Relaxed surfaces of Mo5Si3 (I4/mcm)

Miller indices refer to the conventional cell with roughly a = 9.6 Å, c = 4.9 Å. A slab's termination, or an adsorbate's site, needn't be the most stable one. Unless it was free, the lattice is the bulk crystal's, which may come from another functional.

A (001) slab with CO added as an adsorbate (CMo40OSi24), relaxed in RPBE with the first 34 atoms held:
66
Lattice="9.7267 0 0 0 9.7267 0 0 0 24.4596" pbc="T T F"
Si 4.863 4.863 6.127
Mo 0 4.863 6.197
Si 1.677 3.163 7.179
Si 8.05 6.563 7.179
Si 6.537 1.656 7.298
Si 3.189 8.07 7.298
Mo 9.021 2.269 7.442
Mo 4.187 2.73 7.444
Mo 7.053 4.202 7.354
Mo 2.674 5.525 7.354
Mo 5.539 6.997 7.444
Mo 0.705 7.458 7.442
Mo 2.196 0.709 7.483
Mo 7.531 9.018 7.483
Mo 4.863 0 8.213
Si 0 0 8.347
Mo 0 4.863 8.512
Si 4.863 4.863 8.571
Si 3.265 1.597 9.697
Mo 0.755 2.201 9.749
Mo 5.622 2.669 9.75
Mo 2.664 4.093 9.741
Mo 7.063 5.634 9.741
Mo 4.104 7.058 9.75
Mo 8.972 7.526 9.749
Si 6.462 8.13 9.697
Mo 7.539 0.749 9.752
Si 8.114 3.258 9.766
Si 1.613 6.469 9.766
Mo 2.188 8.978 9.752
Mo 4.863 0 10.845
Si 0 0 10.932
Si 4.863 4.863 11.028
Mo 0 4.863 11.115
Mo 2.196 0.766 12.202
Si 6.47 1.614 12.181
Mo 8.964 2.184 12.214
Mo 4.099 2.684 12.178
Mo 7.036 4.108 12.225
Mo 2.673 5.612 12.206
Mo 5.63 7.06 12.204
Mo 0.761 7.531 12.211
Si 3.261 8.126 12.2
Mo 7.527 8.957 12.226
Si 1.595 3.259 12.253
Si 8.13 6.459 12.261
Mo 4.886 0.003 13.44
Si 0.024 9.712 13.389
Si 4.885 4.82 13.623
Mo 0.014 4.871 13.734
Mo 0.68 2.114 14.514
Mo 2.661 4.184 14.463
Mo 7.068 5.614 14.486
Mo 4.148 7.094 14.5
Mo 9.026 7.588 14.518
Mo 7.597 0.656 14.587
Si 3.181 1.708 14.606
Si 8.081 3.222 14.635
Mo 2.227 9.059 14.633
Mo 5.611 2.548 14.658
Si 1.664 6.532 14.677
Si 6.494 8.065 14.805
Si 0.033 9.716 15.837
Mo 4.728 9.654 15.822
C 5.484 2.001 16.568
O 5.308 1.471 17.642
